Relaxed structures from a DFT study of interstitial H in amorphous In2O3

They can include metastable forms and reference structures, such as a clean host or a free molecule. Learned potentials proposed many of the starting structures, and made any amorphous part.

A periodic cell (HIn72O108, charge +1), relaxed in r2SCAN:
181
Lattice="13.4645 0 0 0 13.4645 0 0 0 13.4645" pbc="T T T"
O 0.567 4.33 0.062
O 2.792 1.988 0.245
In 7.086 0.053 0.295
O 8.399 1.706 0.255
In 7.803 5.16 0.317
In 13.423 6.632 0.29
In 0.885 0.68 0.387
In 10.407 1.103 0.4
In 4.731 3.025 0.568
O 11.503 5.888 0.599
In 10.444 7.738 0.567
O 4.285 7.797 0.567
In 3.884 13.455 0.599
In 8.903 10.666 0.705
O 5.561 11.988 0.657
O 12.507 8.514 0.816
In 3.222 6.045 0.93
In 6.393 7.854 0.967
O 2.05 12.503 1.001
O 12.328 0.457 1.074
O 11.357 2.958 1.078
O 8.594 7.016 1.211
O 9.922 12.564 1.175
O 13.065 11.006 1.716
O 6.345 5.888 1.806
O 10.193 9.486 1.808
O 2.097 9.241 1.902
O 3.462 4.199 2
O 1.25 6.015 2.024
In 1.291 3.878 2.084
O 8.838 4.397 2.148
In 10.977 4.72 2.205
O 0.901 1.833 2.273
O 6.004 3.043 2.29
O 7.197 0.467 2.365
In 8.116 2.495 2.448
In 11.708 12.38 2.406
O 4.009 0.84 2.529
O 5.841 9.095 2.571
In 1.683 11.22 2.606
In 5.903 11.17 2.619
O 7.999 11.123 2.655
O 9.971 1.396 2.799
In 12.462 9.246 2.827
In 12.222 1.873 2.861
In 3.873 8.83 3.041
O 12.738 3.934 3.238
In 5.167 4.984 3.236
In 8.366 6.307 3.223
O 3.758 6.688 3.177
O 3.82 11.005 3.175
In 8.875 13.03 3.241
O 10.454 6.125 3.618
In 5.655 1.278 3.708
In 2.362 1.298 3.787
In 9.288 9.756 3.82
O 12.539 0.124 3.884
In 1.779 6.921 3.86
O 10.418 11.709 3.943
O 13.403 7.797 4.058
O 1.918 12.758 4.125
O 8.092 8.135 4.171
O 0.209 10.701 4.272
O 5.902 12.475 4.343
O 11.143 9.07 4.437
O 7.362 2.256 4.539
O 1.813 3.168 4.533
O 6.902 5.765 4.634
O 2.631 8.758 4.836
In 3.837 12.201 4.91
O 4.876 3.931 4.99
In 11.54 7.124 5.098
O 4.132 0.879 5.219
In 13.434 4.059 5.241
In 0.115 12.576 5.372
O 8.549 13.14 5.398
O 1.522 5.597 5.517
O 5.676 9.849 5.579
In 6.692 7.928 5.657
In 6.89 4.024 5.769
In 0.668 9.356 5.778
O 12.19 2.558 5.942
O 8.671 10.465 5.858
In 3.092 4.117 5.97
In 6.906 11.548 5.953
In 10.272 12.071 6.039
O 12.102 5.344 6.271
In 8.338 1.471 6.381
O 8.957 3.458 6.427
O 1.246 0.501 6.513
O 4.906 7.274 6.571
In 3.926 9.195 6.621
O 10.074 7.311 6.688
O 13.004 7.869 6.744
O 3.441 11.496 6.806
O 11.974 13.082 6.78
In 10.85 3.805 7.055
In 4.753 1.12 7.193
O 6.511 2.274 7.173
O 0.528 11.071 7.293
O 3.635 2.806 7.437
In 1.312 6.632 7.362
O 1.998 8.622 7.398
In 13.13 1.484 7.517
In 9.429 9.234 7.491
O 7.629 8.149 7.563
O 10.749 10.775 7.56
O 6.202 12.711 7.591
O 6.895 5.115 7.656
O 2.998 5.431 7.848
In 1.929 12.715 8.033
O 0.829 3.263 8.121
In 8.577 6.372 8.092
In 11.664 6.964 8.11
O 8.925 0.632 8.199
In 5.016 6.108 8.277
O 4.651 9.658 8.549
O 10.405 5.261 8.611
In 12.263 11.751 8.565
O 11.62 2.541 8.743
O 3.782 0.16 8.783
In 4.654 11.665 8.778
In 6.788 3.355 8.96
O 0.003 6.241 8.974
O 0.183 0.035 9.133
In 2.837 3.647 9.127
In 1.245 9.663 9.074
O 10.432 8.268 9.195
In 7.37 13.263 9.427
In 13.093 4.165 9.514
O 5.068 4.345 9.631
O 2.419 11.332 9.608
O 8.427 11.288 9.682
In 10.098 1.478 9.766
O 8.685 3.216 9.943
O 12.836 10.108 9.857
H 7.744 10.64 9.984
O 11.15 12.92 10.059
O 6.36 1.645 10.157
O 8.209 6.276 10.155
O 5 6.892 10.193
O 2.335 8.25 10.171
In 4.439 8.818 10.402
O 5.722 12.335 10.546
O 1.481 4.658 10.615
O 3.166 2.398 10.712
In 9.776 4.99 10.707
O 6.56 9.443 10.735
In 4.531 0.845 10.883
In 1.143 6.75 10.892
In 11.438 8.807 10.927
In 12.808 0.437 11.048
O 8.675 0.508 11.05
O 11.806 4.524 11.059
In 9.652 12.036 11.266
In 7.826 7.952 11.424
In 5.343 5.319 11.534
O 12.813 7.404 11.69
In 2.139 11.599 11.682
In 7.846 2.511 11.829
O 11.125 1.625 11.86
O 9.829 7.951 12.049
O 3.991 10.113 12.047
O 0.344 1.959 12.149
O 3.308 13.155 12.062
In 2.078 3.338 12.231
O 10.909 10.593 12.244
In 6.065 10.85 12.247
O 0.206 12.51 12.317
O 1.16 9.94 12.394
O 9.153 4.197 12.509
O 6.685 6.628 12.593
In 12.239 3.417 12.727
O 6.391 3.815 12.7
O 8.003 11.922 12.688
O 3.781 4.674 12.803
O 1.874 6.983 12.926
O 5.459 1.175 13.042
In 12.839 10.608 13.136
In 2.683 8.937 13.345
O 7.344 9.418 13.378

A periodic cell (HIn72O108, charge +1), relaxed in HSE06:
181
Lattice="13.4645 0 0 0 13.4645 0 0 0 13.4645" pbc="T T T"
O 0.557 4.309 0.037
O 8.389 1.701 0.247
O 2.797 1.996 0.234
In 7.071 0.063 0.307
In 7.803 5.17 0.314
In 13.393 6.667 0.286
In 0.876 0.679 0.381
In 10.39 1.109 0.411
O 4.289 7.726 0.444
In 3.881 0.01 0.596
In 4.729 3.036 0.566
O 11.491 5.951 0.64
In 10.42 7.78 0.567
In 8.833 10.687 0.745
O 5.553 12.007 0.675
O 12.495 8.55 0.821
In 3.193 6.042 0.912
In 6.353 7.848 0.952
O 2.053 12.545 1.033
O 12.318 0.464 1.072
O 11.353 2.971 1.056
O 8.592 7.012 1.204
O 9.911 12.572 1.188
O 13.063 11.021 1.738
O 6.347 5.903 1.815
O 10.147 9.512 1.788
O 2.143 9.278 1.893
In 1.27 3.883 2.035
O 3.445 4.212 1.989
O 1.228 6.003 2.015
O 8.829 4.394 2.13
In 10.962 4.724 2.188
O 0.9 1.851 2.252
O 5.989 3.05 2.291
O 7.203 0.482 2.372
In 11.691 12.385 2.4
O 4.018 0.853 2.527
In 8.102 2.507 2.454
O 5.764 9.111 2.521
In 1.694 11.244 2.611
In 5.873 11.171 2.624
O 7.969 11.14 2.686
O 9.959 1.407 2.785
In 12.219 1.87 2.83
In 12.492 9.253 2.833
O 3.733 6.707 3.143
In 3.843 8.849 3.107
O 12.72 3.914 3.224
In 5.155 4.998 3.221
In 8.367 6.321 3.214
O 3.802 11.014 3.232
In 8.873 13.041 3.247
O 10.437 6.09 3.63
In 2.367 1.313 3.744
In 5.661 1.269 3.704
In 9.285 9.759 3.815
O 12.531 0.131 3.862
In 1.767 6.891 3.857
O 10.411 11.715 3.941
O 13.408 7.786 4.03
O 8.067 8.154 4.146
O 1.917 12.794 4.124
O 0.248 10.701 4.295
O 11.138 9.045 4.386
O 5.891 12.46 4.354
O 7.34 2.266 4.541
O 1.81 3.139 4.556
O 6.935 5.769 4.639
O 2.628 8.713 4.875
In 3.823 12.232 4.932
O 4.877 4.011 5.002
In 11.55 7.111 5.069
O 4.151 0.892 5.22
In 13.428 4.043 5.212
In 0.111 12.597 5.354
O 8.561 13.155 5.398
O 1.524 5.574 5.513
O 5.686 9.824 5.606
In 6.715 7.92 5.67
In 6.899 4.036 5.767
In 0.695 9.36 5.803
O 8.675 10.469 5.851
In 6.903 11.532 5.95
O 12.226 2.557 5.977
In 3.09 4.096 5.965
In 10.268 12.074 6.031
O 12.098 5.324 6.234
In 8.316 1.468 6.388
O 8.969 3.432 6.412
O 1.23 0.468 6.542
O 4.945 7.281 6.616
O 10.111 7.309 6.673
O 13.034 7.845 6.713
In 3.947 9.18 6.654
O 3.446 11.488 6.807
O 11.98 13.055 6.761
In 10.856 3.79 7.041
In 4.745 1.126 7.194
O 6.498 2.278 7.173
O 0.538 11.044 7.307
O 3.633 2.807 7.439
In 1.33 6.623 7.351
O 2.015 8.605 7.422
In 13.134 1.47 7.543
O 7.686 8.137 7.543
In 9.473 9.217 7.463
O 10.725 10.797 7.565
O 6.212 12.688 7.591
O 6.919 5.104 7.668
O 3.001 5.414 7.843
In 1.922 12.689 8.04
In 8.6 6.366 8.092
In 11.688 6.948 8.082
O 8.89 0.644 8.208
O 0.829 3.212 8.194
In 5.021 6.079 8.287
O 10.415 5.251 8.587
O 4.631 9.674 8.58
In 12.267 11.733 8.556
O 11.6 2.527 8.738
O 3.784 0.15 8.768
In 4.665 11.673 8.774
O 0.012 6.219 8.95
In 6.784 3.337 8.961
O 0.171 0.01 9.138
In 2.821 3.635 9.123
In 1.266 9.658 9.085
O 10.496 8.268 9.166
In 7.37 13.256 9.444
In 13.095 4.164 9.525
O 5.093 4.346 9.641
O 2.411 11.336 9.619
O 8.423 11.302 9.73
In 10.093 1.456 9.756
O 12.856 10.099 9.833
O 8.67 3.201 9.946
H 7.751 10.646 10.022
O 11.146 12.918 10.05
O 6.355 1.635 10.166
O 8.286 6.308 10.151
O 4.993 6.883 10.189
O 2.331 8.251 10.204
In 4.452 8.806 10.415
O 5.72 12.331 10.543
O 1.482 4.667 10.62
O 3.178 2.402 10.704
In 9.779 4.946 10.681
O 6.57 9.43 10.76
In 4.528 0.843 10.883
In 1.138 6.75 10.899
In 11.451 8.827 10.912
In 12.801 0.403 11.049
O 8.684 0.507 11.05
O 11.798 4.481 11.057
In 9.662 12.043 11.283
In 7.841 7.947 11.424
In 5.334 5.325 11.545
O 12.807 7.408 11.677
In 2.15 11.601 11.681
In 7.84 2.519 11.835
O 11.136 1.589 11.877
O 4.005 10.105 12.045
O 0.355 1.932 12.134
O 9.819 8.07 12.066
O 3.329 13.141 12.065
In 2.083 3.329 12.218
O 10.986 10.634 12.192
In 6.061 10.849 12.252
O 0.227 12.515 12.325
O 1.187 9.971 12.441
O 9.124 4.209 12.487
O 6.705 6.622 12.579
In 12.258 3.362 12.707
O 6.385 3.823 12.705
O 7.997 11.934 12.707
O 3.774 4.669 12.796
O 1.833 6.993 12.941
O 5.454 1.182 13.053
In 12.856 10.618 13.156
In 2.703 8.931 13.345
O 7.292 9.442 13.418

A periodic cell (HIn72O108, charge -1), relaxed in r2SCAN:
181
Lattice="13.4645 0 0 0 13.4645 0 0 0 13.4645" pbc="T T T"
In 7.099 0.075 0.141
O 0.577 4.29 0.099
O 2.819 1.986 0.206
In 0.889 0.647 0.327
O 8.445 1.706 0.289
In 13.432 6.545 0.311
In 7.776 5.193 0.354
In 10.429 0.992 0.462
In 4.761 3.031 0.487
In 3.885 13.459 0.531
In 10.45 7.651 0.632
O 4.247 7.888 0.574
O 5.575 11.987 0.566
O 11.512 5.814 0.739
In 8.927 10.65 0.69
In 3.309 6.04 0.901
In 6.373 7.853 0.911
O 12.505 8.382 0.887
O 2.055 12.495 0.989
O 12.367 0.364 1.123
O 11.384 2.885 1.145
O 9.96 12.483 1.224
O 8.535 7.009 1.343
O 6.047 5.811 1.494
O 13.06 10.97 1.696
O 10.16 9.423 1.811
O 2.06 9.242 1.911
O 3.465 4.174 1.969
O 1.277 5.983 2.04
In 1.326 3.849 2.1
O 6.008 3.001 2.218
O 8.828 4.394 2.18
O 7.186 0.401 2.267
O 0.96 1.785 2.259
In 10.998 4.606 2.299
In 8.121 2.459 2.399
O 4.033 0.767 2.511
In 5.911 11.187 2.535
In 11.726 12.308 2.489
O 5.884 9.093 2.552
In 1.69 11.225 2.605
O 8.007 11.079 2.667
O 9.975 1.334 2.791
In 12.295 1.802 2.832
In 12.523 9.188 2.809
In 3.89 8.832 2.974
O 3.802 6.692 3.137
O 3.839 11.006 3.137
In 5.191 4.951 3.162
In 8.852 13 3.225
O 12.778 3.822 3.337
In 8.5 6.298 3.342
In 5.676 1.242 3.69
In 2.417 1.236 3.787
O 10.512 5.933 3.803
In 1.841 6.892 3.85
O 12.513 0.105 3.949
In 9.297 9.751 3.864
O 10.403 11.662 3.993
O 0.027 7.814 4.124
O 0.171 10.698 4.242
O 1.922 12.719 4.171
O 8.178 8.101 4.32
O 5.919 12.469 4.268
O 7.396 2.244 4.444
O 11.139 8.96 4.364
O 6.857 5.727 4.451
O 1.856 3.073 4.572
O 2.668 8.765 4.802
O 4.894 3.895 4.921
In 3.876 12.174 4.919
In 11.637 7.111 5.128
O 4.188 0.845 5.267
In 0.056 3.846 5.362
In 0.091 12.543 5.42
O 8.563 13.18 5.38
O 1.644 5.542 5.458
O 5.638 9.897 5.584
In 6.895 4.069 5.701
In 6.702 8.063 5.719
In 0.67 9.342 5.747
In 6.899 11.605 5.904
In 3.162 4.088 5.958
O 8.629 10.503 5.96
In 10.233 12.047 6.088
O 11.979 2.684 6.204
O 12.479 5.432 6.194
In 8.447 1.572 6.283
O 8.961 3.585 6.256
O 1.13 0.532 6.545
O 4.965 7.275 6.589
In 3.877 9.153 6.606
O 10.084 6.526 6.719
In 10.744 4.361 6.766
O 12.857 7.984 6.768
O 3.37 11.407 6.761
O 11.913 13.073 6.818
O 6.585 2.372 7.019
O 0.483 11.033 7.228
In 4.856 1.15 7.325
In 1.19 6.514 7.273
O 3.609 2.772 7.448
O 1.93 8.51 7.352
O 10.804 10.67 7.529
O 6.106 12.695 7.505
In 12.998 1.447 7.613
O 6.907 5.179 7.599
O 7.688 8.295 7.595
O 2.97 5.397 7.838
O 0.69 3.355 8.022
In 1.88 12.658 7.989
O 8.936 0.773 8.136
In 8.514 6.489 8.106
In 9.048 9.773 8.101
In 11.64 7.071 8.189
In 4.98 6.047 8.285
O 4.59 9.593 8.534
In 12.215 11.708 8.612
O 3.671 0.061 8.729
In 4.616 11.604 8.742
O 10.93 5.071 8.805
In 6.869 3.328 8.903
O 0.024 6.341 8.985
In 1.165 9.578 9.022
In 2.656 3.616 9.064
O 0.158 13.31 9.141
O 10.31 8.262 9.21
O 8.421 11.441 9.243
In 7.329 13.256 9.3
O 11.964 2.113 9.384
O 5.99 1.46 9.468
In 12.864 4.199 9.474
O 5.206 4.322 9.629
O 2.359 11.232 9.552
In 10.013 1.437 9.819
O 12.755 9.989 9.825
O 8.704 3.291 9.959
O 8.264 6.313 10.12
O 4.759 6.812 10.192
O 2.241 8.27 10.223
O 11.029 12.812 10.155
In 4.315 8.778 10.415
O 5.675 12.296 10.514
O 3.116 2.404 10.648
O 1.377 4.602 10.586
In 4.458 0.807 10.769
O 6.323 9.292 10.821
In 9.931 5.322 10.917
In 1.129 6.689 10.884
H 9.001 9.691 10.918
In 12.708 0.545 10.95
O 8.415 0.636 11.008
In 11.405 8.717 11.003
In 9.495 11.657 11.045
O 11.874 4.622 11.251
In 7.919 8.086 11.413
In 5.418 5.324 11.497
In 2.103 11.579 11.605
O 12.823 7.359 11.729
In 8.104 2.652 11.903
O 11.013 1.608 11.985
O 3.875 10.153 12.049
O 3.216 13.185 12.009
O 9.936 7.462 12.054
O 0.312 1.948 12.172
In 2.061 3.333 12.203
In 6.023 10.837 12.167
O 0.163 12.573 12.236
O 10.906 10.425 12.316
O 1.078 9.972 12.401
O 6.78 6.662 12.513
O 6.47 3.794 12.643
O 9.239 4.319 12.601
O 8.038 11.897 12.623
In 12.221 3.362 12.781
O 3.82 4.657 12.752
O 5.443 1.165 12.918
O 1.885 6.942 12.93
In 12.805 10.756 13.097
In 2.59 8.942 13.329
O 7.397 9.398 13.35

A periodic cell (HIn72O108, charge -1), relaxed in HSE06:
181
Lattice="13.4645 0 0 0 13.4645 0 0 0 13.4645" pbc="T T T"
O 0.565 4.279 0.068
In 7.092 0.073 0.152
O 2.83 1.998 0.196
In 0.875 0.638 0.324
O 8.434 1.696 0.296
In 7.785 5.207 0.35
In 13.401 6.576 0.316
O 4.272 7.8 0.394
In 3.888 0.02 0.524
In 10.412 0.997 0.471
In 4.76 3.046 0.486
O 5.575 12 0.576
In 10.431 7.693 0.657
In 8.868 10.668 0.725
O 11.5 5.869 0.777
In 3.284 6.04 0.884
In 6.338 7.847 0.889
O 12.499 8.414 0.913
O 2.065 12.534 1.013
O 12.354 0.365 1.119
O 11.385 2.891 1.122
O 9.941 12.491 1.241
O 8.522 7.013 1.354
O 6.052 5.814 1.487
O 13.065 10.985 1.715
O 10.113 9.452 1.811
O 2.133 9.284 1.893
In 1.307 3.85 2.039
O 3.445 4.192 1.958
O 1.242 5.964 2.046
O 0.955 1.803 2.238
O 5.989 2.998 2.22
O 8.83 4.382 2.153
O 7.19 0.406 2.273
In 10.983 4.607 2.277
In 8.105 2.466 2.403
O 4.035 0.776 2.509
O 5.802 9.115 2.49
In 5.882 11.196 2.541
In 11.707 12.309 2.477
In 1.706 11.249 2.607
O 7.976 11.09 2.696
O 9.965 1.34 2.784
In 12.286 1.791 2.81
In 12.554 9.201 2.829
In 5.188 4.959 3.145
O 3.771 6.72 3.087
In 3.865 8.859 3.064
O 3.827 11.024 3.2
In 8.849 13.008 3.23
O 12.754 3.797 3.313
In 8.497 6.309 3.336
In 2.414 1.249 3.746
In 5.677 1.228 3.684
O 10.496 5.93 3.788
O 12.516 0.096 3.924
In 1.831 6.852 3.853
In 9.291 9.746 3.865
O 10.394 11.658 3.988
O 0.047 7.82 4.117
O 1.919 12.751 4.17
O 8.14 8.111 4.324
O 11.133 8.933 4.329
O 0.213 10.689 4.256
O 5.907 12.473 4.276
O 7.377 2.235 4.443
O 6.883 5.657 4.392
O 1.84 3.039 4.605
O 4.875 3.973 4.934
O 2.673 8.722 4.853
In 3.863 12.212 4.946
In 11.646 7.096 5.103
O 4.201 0.863 5.27
In 0.036 3.833 5.316
In 0.09 12.55 5.412
O 8.583 13.195 5.385
O 1.643 5.529 5.476
O 5.631 9.928 5.617
In 6.891 4.066 5.689
In 6.732 8.157 5.781
In 0.678 9.335 5.77
In 6.902 11.634 5.903
In 3.146 4.056 5.962
O 8.613 10.517 5.959
O 12.447 5.401 6.12
In 10.236 12.038 6.072
O 12.009 2.678 6.222
O 8.965 3.566 6.241
In 8.429 1.573 6.292
O 1.111 0.502 6.576
O 5.02 7.32 6.642
In 3.882 9.163 6.644
In 10.745 4.341 6.737
O 10.096 6.515 6.73
O 12.879 7.936 6.744
O 3.372 11.412 6.768
O 11.91 13.056 6.799
O 6.575 2.385 7.016
O 0.484 11.025 7.216
In 4.852 1.156 7.334
In 1.228 6.521 7.286
O 1.935 8.515 7.384
O 3.614 2.776 7.463
O 10.793 10.69 7.527
O 6.105 12.705 7.506
In 12.988 1.426 7.627
O 6.927 5.182 7.587
O 7.734 8.328 7.623
O 2.987 5.383 7.843
In 1.868 12.638 7.999
O 0.689 3.306 8.082
In 8.514 6.503 8.08
O 8.894 0.82 8.164
In 11.655 7.05 8.176
In 9.073 9.796 8.151
In 4.995 6.028 8.288
O 4.57 9.623 8.567
In 12.228 11.684 8.602
O 3.662 0.055 8.724
In 4.623 11.624 8.743
O 10.966 5.022 8.764
In 6.878 3.316 8.892
O 0.034 6.319 8.968
In 2.624 3.6 9.058
In 1.189 9.565 9.062
O 0.139 13.282 9.147
O 10.373 8.276 9.194
O 8.427 11.473 9.252
In 7.324 13.265 9.318
O 11.944 2.074 9.391
O 5.974 1.459 9.457
In 12.868 4.179 9.478
O 5.275 4.343 9.647
O 2.343 11.238 9.567
In 10.01 1.397 9.842
O 12.777 9.976 9.808
O 8.702 3.302 9.969
O 8.357 6.338 10.094
O 4.786 6.813 10.18
O 11.013 12.795 10.159
O 2.259 8.25 10.252
In 4.351 8.767 10.428
O 5.679 12.297 10.51
O 3.129 2.417 10.64
O 1.377 4.606 10.593
In 4.451 0.812 10.761
In 9.877 5.115 10.789
O 6.365 9.278 10.832
In 1.123 6.684 10.898
H 9.057 9.714 10.857
In 12.701 0.508 10.955
O 8.375 0.698 11.015
In 11.409 8.712 11.011
In 9.521 11.603 11.053
O 11.835 4.556 11.229
In 7.945 8.068 11.427
In 5.408 5.336 11.512
In 2.125 11.581 11.611
O 12.822 7.35 11.727
In 8.053 2.645 11.922
O 11.027 1.564 11.999
O 3.905 10.151 12.033
O 3.239 13.179 12.009
O 9.914 7.613 12.114
O 0.323 1.922 12.162
In 2.066 3.326 12.192
In 6.038 10.833 12.161
O 0.182 12.566 12.247
O 10.979 10.444 12.292
O 1.122 9.994 12.44
O 6.804 6.646 12.498
O 9.201 4.31 12.571
O 8.051 11.909 12.622
O 6.454 3.803 12.657
O 3.812 4.654 12.744
In 12.236 3.319 12.76
O 5.45 1.17 12.923
O 1.842 6.948 12.956
In 12.836 10.746 13.116
In 2.629 8.931 13.321
O 7.358 9.421 13.372

A periodic cell (HIn72O108, charge +1), relaxed in r2SCAN:
181
Lattice="13.4645 0 0 0 13.4645 0 0 0 13.4645" pbc="T T T"
O 7.325 9.37 0.035
O 2.856 1.901 0.059
O 0.564 4.332 0.142
In 7.117 0.009 0.255
In 0.916 0.73 0.328
O 8.436 1.659 0.262
In 13.414 6.525 0.337
In 10.443 1.022 0.426
In 7.755 5.115 0.353
In 4.739 3.01 0.541
In 3.93 13.428 0.525
O 11.447 5.747 0.631
In 10.429 7.642 0.677
O 4.219 7.927 0.681
In 8.937 10.627 0.716
O 5.594 11.944 0.673
In 3.299 6.04 0.948
O 2.072 12.494 0.881
In 6.366 7.78 1.024
O 12.466 8.259 1.013
O 12.382 0.337 1.058
O 11.384 2.879 1.146
O 9.95 12.505 1.218
O 8.511 6.952 1.356
O 5.997 5.74 1.488
O 13.058 10.97 1.62
O 10.156 9.427 1.842
O 2.008 9.244 1.906
O 3.444 4.134 1.975
O 1.279 6.011 2.07
O 0.963 1.813 2.23
In 1.296 3.892 2.172
O 8.835 4.375 2.174
O 7.223 0.422 2.33
O 6.02 2.99 2.254
In 10.996 4.622 2.285
In 8.139 2.453 2.436
O 4.022 0.814 2.472
In 1.689 11.244 2.536
In 11.742 12.303 2.46
In 5.942 11.093 2.621
O 5.899 9.002 2.7
O 8.027 11.08 2.71
O 9.993 1.35 2.805
In 12.287 1.807 2.818
In 12.564 9.204 2.828
In 3.858 8.803 2.935
O 3.841 10.985 3.091
In 5.184 4.923 3.2
O 3.788 6.653 3.17
In 8.899 13.002 3.235
O 12.769 3.837 3.328
In 8.505 6.275 3.373
In 5.674 1.24 3.667
In 2.407 1.26 3.768
O 10.521 5.928 3.821
O 12.55 0.106 3.904
In 1.837 6.91 3.886
In 9.326 9.753 3.887
O 10.437 11.673 3.991
O 1.935 12.724 4.104
O 0.038 7.838 4.19
O 0.181 10.714 4.207
O 5.906 12.479 4.275
O 6.868 5.668 4.449
O 8.227 8.085 4.367
O 11.17 8.994 4.391
O 7.374 2.244 4.505
O 1.84 3.112 4.533
O 2.68 8.794 4.802
In 3.863 12.146 4.862
O 4.879 3.88 4.971
O 4.156 0.84 5.207
In 11.624 7.145 5.155
In 0.04 3.89 5.357
In 0.131 12.565 5.391
O 8.591 13.19 5.386
O 1.614 5.557 5.48
O 5.637 9.976 5.626
In 6.871 4.049 5.743
In 6.731 8.166 5.734
In 0.644 9.37 5.758
In 6.939 11.661 5.896
In 3.123 4.112 5.963
O 8.649 10.527 5.994
In 10.289 12.08 6.074
O 11.966 2.712 6.17
O 12.459 5.468 6.203
In 8.444 1.571 6.305
O 8.916 3.59 6.353
O 1.197 0.58 6.484
O 5.013 7.3 6.571
In 3.877 9.131 6.59
In 10.727 4.388 6.732
O 10.061 6.572 6.763
O 12.825 8.021 6.821
O 3.398 11.501 6.764
O 11.973 13.118 6.788
O 6.558 2.301 7.132
In 4.786 1.148 7.188
O 0.534 11.087 7.21
In 1.126 6.548 7.278
O 1.928 8.535 7.349
O 3.605 2.795 7.453
O 10.853 10.732 7.529
O 6.179 12.754 7.533
In 13.046 1.5 7.551
O 7.696 8.357 7.636
O 6.869 5.158 7.657
O 2.957 5.457 7.832
O 0.714 3.44 7.954
In 1.93 12.745 7.977
O 9.013 0.723 8.123
In 8.454 6.518 8.1
In 9.118 9.808 8.112
In 11.585 7.122 8.248
In 4.957 6.069 8.264
O 4.612 9.597 8.517
In 4.597 11.621 8.632
In 12.288 11.766 8.591
O 3.811 0.136 8.782
O 10.921 5.046 8.77
In 6.789 3.333 8.948
O 13.446 6.394 9.012
In 1.232 9.624 9.028
In 2.657 3.689 9.055
O 0.245 13.415 9.084
O 12.026 2.191 9.333
O 10.307 8.374 9.297
In 7.448 13.261 9.263
In 12.898 4.252 9.45
O 2.432 11.298 9.528
O 8.543 11.328 9.485
O 5.08 4.289 9.64
In 10.11 1.461 9.785
O 12.833 10.071 9.838
O 8.686 3.2 9.944
O 6.268 1.5 9.967
O 8.35 6.275 10.134
H 6.593 11.089 10.116
O 11.177 12.924 10.095
O 4.951 6.85 10.173
O 2.299 8.289 10.232
O 5.999 11.858 10.311
In 4.398 8.785 10.398
O 2.962 2.409 10.627
O 1.379 4.674 10.577
In 9.851 4.94 10.719
In 4.44 1.035 10.837
In 12.815 0.687 10.885
In 1.099 6.761 10.897
O 6.476 9.313 10.854
O 8.611 0.495 10.993
In 11.466 8.842 11.044
O 11.852 4.631 11.212
In 9.605 12.003 11.173
In 5.353 5.298 11.518
In 7.873 7.929 11.457
In 2.215 11.622 11.598
O 12.801 7.419 11.77
O 11.052 1.641 11.948
In 7.926 2.504 11.864
O 3.697 12.938 11.921
O 3.938 10.061 12.067
O 0.339 12.721 12.131
O 0.307 2.055 12.19
In 2.023 3.42 12.224
O 9.825 8.033 12.176
O 10.943 10.666 12.237
O 1.098 10.07 12.39
In 6.01 10.678 12.412
O 9.135 4.212 12.527
O 6.392 3.759 12.631
O 6.721 6.602 12.564
O 8.013 11.842 12.667
In 12.19 3.441 12.797
O 3.773 4.664 12.779
O 1.874 6.949 12.941
O 5.514 1.167 12.996
In 12.86 11.03 13.002
In 2.544 8.933 13.33
